Relaxed structures from a DFT study of Cl on O's site next to interstitial H in Al2O3 (R-3c)

They can include metastable forms, forms that only their symmetry keeps from distorting, and reference structures, such as a clean host or a free molecule. Many lattices were held, and may come from another functional. Learned potentials proposed many of the starting structures, and made any amorphous part.

A supercell with the defect (76 Al, 1 Cl, 1 H and 113 O atoms, charge +1, net moment 1 μB), relaxed in HSE06:
191
Lattice="4.7596 10.9917 -4.3321 7.1393 -9.6178 -4.3321 -11.8989 -1.374 -4.3321" pbc="T T T"
Al 0.01 0.015 -11.069
Al 0.005 -2.746 -10.597
Al -2.378 1.37 -10.589
Al 2.389 1.374 -10.511
O -3.101 -5.37 -9.752
O -0.92 -4.113 -9.758
O -3.104 -2.854 -9.761
O 1.656 -2.863 -9.754
O -0.722 -1.258 -9.761
O 4.033 -1.267 -9.75
O -3.3 -0.001 -9.755
O -0.722 1.262 -9.755
O -0.921 4.117 -9.753
O 1.459 -0.004 -9.742
O 6.215 0.001 -9.748
O 4.04 1.265 -9.721
O -3.108 2.852 -9.748
O 1.662 2.87 -9.727
O -3.107 5.369 -9.742
Al -4.742 -5.496 -8.91
Al -0.003 -5.476 -8.905
Al -2.377 -1.373 -8.92
Al 2.384 -1.383 -8.908
Al 7.133 -1.377 -8.904
Al -4.759 2.736 -8.905
Al -0.001 2.751 -8.905
Al 4.761 2.759 -8.89
Al -2.357 6.842 -8.91
Al -4.775 -8.22 -8.419
Al -2.382 -4.115 -8.432
Al 2.383 -4.126 -8.419
Al -4.763 -0.004 -8.424
Al -0.002 -0.003 -8.427
Al 4.764 0.003 -8.414
Al 9.513 0.005 -8.43
Al -2.381 4.111 -8.424
Al 2.381 4.122 -8.405
Al -4.671 8.162 -8.297
O -6.412 -8.359 -7.585
O -4.018 -6.751 -7.576
O 0.75 -6.73 -7.574
O -6.205 -5.511 -7.588
O -1.454 -5.48 -7.579
O 3.304 -5.493 -7.579
O -4.033 -4.231 -7.588
O 0.727 -4.229 -7.591
O 5.495 -4.237 -7.586
O -6.426 -2.644 -7.583
O -1.657 -2.634 -7.597
O 3.113 -2.637 -7.587
O 7.872 -2.634 -7.587
O -3.844 -1.379 -7.591
O 0.924 -1.378 -7.59
O 5.688 -1.376 -7.588
O 10.454 -1.363 -7.599
O -6.417 -0.114 -7.571
O -1.656 -0.115 -7.597
O 3.108 -0.115 -7.584
O 7.869 -0.111 -7.587
O -4.037 1.483 -7.589
O 0.727 1.486 -7.59
O 5.489 1.485 -7.571
O 10.264 1.491 -7.598
O -6.221 2.746 -7.578
O -1.458 2.744 -7.59
O 3.304 2.748 -7.572
O 8.064 2.74 -7.584
O -4.032 3.999 -7.582
O 0.727 4.006 -7.578
O 5.487 4.007 -7.573
O -6.402 5.613 -7.591
O -1.643 5.596 -7.585
O 3.103 5.606 -7.574
O -3.809 6.815 -7.551
O 0.911 6.863 -7.587
O -6.382 8.135 -7.583
O -1.663 8.122 -7.584
O -3.805 -9.556 -7.549
O -1.566 -8.279 -7.505
O -4.015 9.757 -7.55
Al -0.011 -2.75 -6.759
Al 4.77 -2.754 -6.754
Al -2.386 1.369 -6.764
Al -7.137 -6.878 -6.739
Al 2.389 -6.861 -6.73
Al -2.375 -6.825 -6.702
Al -4.768 -2.75 -6.75
Al 9.523 -2.734 -6.749
Al -7.143 1.379 -6.737
Al 2.378 1.377 -6.748
Al 7.14 1.371 -6.737
Al -4.765 5.463 -6.72
Al 0 5.489 -6.741
Al 4.755 5.491 -6.74
Al -2.362 9.619 -6.723
Al 2.367 -9.604 -6.257
Al -4.763 -5.501 -6.266
Al 0.004 -5.488 -6.253
Al 4.757 -5.497 -6.264
Al -2.399 -1.378 -6.277
Al 2.385 -1.386 -6.287
Al 7.144 -1.373 -6.262
Al -4.76 2.744 -6.265
Al -0.005 2.75 -6.264
Al -9.512 2.777 -6.268
Al 2.376 6.852 -6.261
Al -7.15 -1.371 -6.241
Al 4.758 2.742 -6.247
Al 7.141 6.821 -6.249
Al -2.369 6.855 -6.245
O 6.358 -8.111 -5.452
O 1.629 0.132 -5.452
O 4.019 -9.733 -5.426
O 1.646 -8.128 -5.409
O 3.829 -6.867 -5.416
O -0.919 -6.848 -5.392
O -3.117 -5.604 -5.412
O 1.65 -5.613 -5.412
O 6.411 -5.605 -5.419
O -5.491 -4.017 -5.425
O -0.744 -4.011 -5.418
O 4.037 -4.015 -5.426
O -8.075 -2.764 -5.399
O 1.444 -2.787 -5.445
O 6.23 -2.756 -5.422
O -3.316 -2.748 -5.423
O -5.504 -1.493 -5.418
O -0.742 -1.495 -5.447
O 4.065 -1.488 -5.442
Cl -10.328 -1.356 -5.421
O -7.849 0.145 -5.378
O -3.133 0.113 -5.444
O 6.414 0.109 -5.414
O -10.434 1.429 -5.387
O -5.671 1.379 -5.411
O -0.945 1.371 -5.442
O 3.828 1.368 -5.407
O -7.862 2.647 -5.408
O -3.114 2.641 -5.425
O 1.646 2.637 -5.414
O 6.408 2.629 -5.411
O -5.489 4.231 -5.417
O -0.729 4.231 -5.418
O 4.028 4.231 -5.41
O -3.301 5.488 -5.407
O 1.455 5.491 -5.416
O 6.212 5.482 -5.411
O -0.727 6.753 -5.415
O 4.032 6.758 -5.422
O 1.633 8.342 -5.426
O 6.425 8.352 -5.435
O 3.793 9.614 -5.446
Al -0.02 -0.006 -4.656
Al 4.735 -8.237 -4.567
Al -2.398 -4.123 -4.577
Al 2.386 -4.15 -4.583
Al -4.762 -0.016 -4.581
Al 4.768 0.001 -4.572
Al -2.376 4.124 -4.575
Al 2.378 4.122 -4.577
Al 4.761 8.246 -4.593
H 2.352 -1.383 -4.354
Al -9.396 0.279 -4.41
Al 2.372 -6.88 -4.086
Al -4.777 -2.762 -4.103
Al -0.031 -2.773 -4.112
Al 4.798 -2.771 -4.119
Al -7.053 1.419 -4.08
Al -2.427 1.397 -4.133
Al 2.36 1.383 -4.1
Al 0.003 5.498 -4.097
Al 4.761 5.495 -4.092
O 0.926 -4.123 -3.251
O -1.677 -2.874 -3.262
O -4.07 -1.275 -3.261
O 0.64 -1.269 -3.257
O -1.581 -0.033 -3.328
O -4.047 1.265 -3.254
O 0.656 1.264 -3.292
O -1.663 2.859 -3.263
O 0.924 4.127 -3.25
O 3.11 5.389 -3.252
O 3.106 -5.412 -3.244
O 3.165 -2.954 -3.25
O -6.213 0.007 -3.24
O 3.302 0.017 -3.222
O 3.095 2.856 -3.238
Al 2.411 -1.506 -2.53
Al -2.467 -1.436 -2.422
Al -0.013 2.773 -2.42
Al -0.316 0.027 -2.093
